Relaxed crystal structures

W2MoCl6 (Cmce), relaxed in r2SCAN+rVV10:
{"group": "Cmce", "cell": {"a": 13.914, "b": 11.284, "c": 11.3}, "sites": [["Mo", "8d", 0.1337, 0, 0], ["W", "8f", 0, 0.1475, 0.0665], ["W", "8f", 0, 0.9333, 0.1473], ["Cl", "8d", 0.3054, 0, 0], ["Cl", "8f", 0, 0.3536, 0.1467], ["Cl", "16g", 0.1251, 0.0789, 0.2072], ["Cl", "16g", 0.1255, 0.7925, 0.0787]]}

Mg2RuCl6 (C2/m), relaxed in r2SCAN+rVV10:
{"group": "C2/m", "cell": {"a": 6.161, "b": 10.666, "c": 6.13, "beta": 109.46}, "sites": [["Ru", "2a", 0, 0, 0], ["Mg", "4g", 0, 0.3335, 0], ["Cl", "4i", 0.754, 0, 0.2346], ["Cl", "8j", 0.2396, 0.1619, 0.2351]]}

Mg2RuCl6 (R-3), relaxed in r2SCAN+rVV10:
{"group": "R-3", "cell": {"a": 6.162, "c": 17.283}, "sites": [["Ru", "3a", 0, 0, 0], ["Mg", "6c", 0, 0, 0.3329], ["Cl", "18f", 0.3235, -0.0009, 0.0785]]}

Cd2RuCl6 (C2/m), relaxed in r2SCAN+rVV10:
{"group": "C2/m", "cell": {"a": 6.518, "b": 11.26, "c": 6.042, "beta": 111.06}, "sites": [["Ru", "2a", 0, 0, 0], ["Cd", "4g", 0, 0.3332, 0], ["Cl", "4i", 0.7745, 0, 0.2366], ["Cl", "8j", 0.2311, 0.1521, 0.2414]]}

ZrNb2Cl6 (P-1), relaxed in r2SCAN+rVV10:
{"group": "P-1", "cell": {"a": 7.9, "b": 7.85, "c": 7.797, "alpha": 107.15, "beta": 107.52, "gamma": 107.12}, "sites": [["Zr", "2i", 0.2998, 0.0319, 0.1038], ["Nb", "2i", 0.094, 0.2793, 0.0295], ["Nb", "2i", 0.0311, 0.0955, 0.2832], ["Cl", "2i", 0.4491, 0.3792, 0.1473], ["Cl", "2i", 0.1492, 0.4512, 0.3761], ["Cl", "2i", 0.3731, 0.152, 0.4623], ["Cl", "2i", 0.3078, 0.9155, 0.7636], ["Cl", "2i", 0.7803, 0.3216, 0.9243], ["Cl", "2i", 0.924, 0.7755, 0.317]]}

Mg2RuCl6 (C2/m), relaxed in r2SCAN+rVV10:
{"group": "C2/m", "cell": {"a": 18.408, "b": 3.593, "c": 6.121, "beta": 109.51}, "sites": [["Ru", "2a", 0, 0, 0], ["Mg", "4i", 0.3352, 0, 0.0024], ["Cl", "4i", 0.2478, 0, 0.2379], ["Cl", "4i", 0.5761, 0, 0.2267], ["Cl", "4i", 0.9182, 0, 0.2366]]}

Cd2RuCl6 (C2/m), relaxed in r2SCAN+rVV10:
{"group": "C2/m", "cell": {"a": 19.656, "b": 3.69, "c": 6.139, "beta": 111.62}, "sites": [["Ru", "2a", 0, 0, 0], ["Cd", "4i", 0.3337, 0, -0.0107], ["Cl", "4i", 0.2558, 0, 0.2614], ["Cl", "4i", 0.5716, 0, 0.2269], ["Cl", "4i", 0.9249, 0, 0.2312]]}

Ca2RuCl6 (C2/m), relaxed in r2SCAN+rVV10:
{"group": "C2/m", "cell": {"a": 6.625, "b": 11.441, "c": 6.192, "beta": 110.9}, "sites": [["Ru", "2a", 0, 0, 0], ["Ca", "4g", 0, 0.3331, 0], ["Cl", "4i", 0.7801, 0, 0.2409], ["Cl", "8j", 0.2316, 0.1499, 0.2461]]}

Ca2MgCl6 (C2/m), relaxed in r2SCAN+rVV10:
{"group": "C2/m", "cell": {"a": 6.799, "b": 11.791, "c": 6.156, "beta": 111.61}, "sites": [["Mg", "2a", 0, 0, 0], ["Ca", "4g", 0, 0.3332, 0], ["Cl", "4i", 0.7705, 0, 0.2384], ["Cl", "8j", 0.2357, 0.1552, 0.2439]]}

Zn2RuCl6 (C2/m), relaxed in r2SCAN+rVV10:
{"group": "C2/m", "cell": {"a": 6.14, "b": 10.626, "c": 6.031, "beta": 109.75}, "sites": [["Ru", "2a", 0, 0, 0], ["Zn", "4g", 0, 0.3335, 0], ["Cl", "4i", 0.7531, 0, 0.2325], ["Cl", "8j", 0.2391, 0.1621, 0.2333]]}

Cd2RuCl6 (C2/m), relaxed in r2SCAN:
{"group": "C2/m", "cell": {"a": 6.553, "b": 11.33, "c": 6.297, "beta": 110.19}, "sites": [["Ru", "2a", 0, 0, 0], ["Cd", "4g", 0, 0.3334, 0], ["Cl", "4i", 0.7718, 0, 0.2268], ["Cl", "8j", 0.2269, 0.1518, 0.229]]}

Cd2RuCl6 (R-3), relaxed in r2SCAN+rVV10:
{"group": "R-3", "cell": {"a": 6.512, "c": 16.802}, "sites": [["Ru", "3a", 0, 0, 0], ["Cd", "6c", 0, 0, 0.3292], ["Cl", "18f", 0.3005, -0.0064, 0.0804]]}

Cd2RuCl6 (Pnnm), relaxed in r2SCAN+rVV10:
{"group": "Pnnm", "cell": {"a": 5.751, "b": 6.064, "c": 11.461}, "sites": [["Ru", "2a", 0, 0, 0], ["Cd", "4e", 0, 0, 0.3355], ["Cl", "4g", 0.2397, 0.3268, 0], ["Cl", "8h", 0.269, 0.3533, 0.345]]}
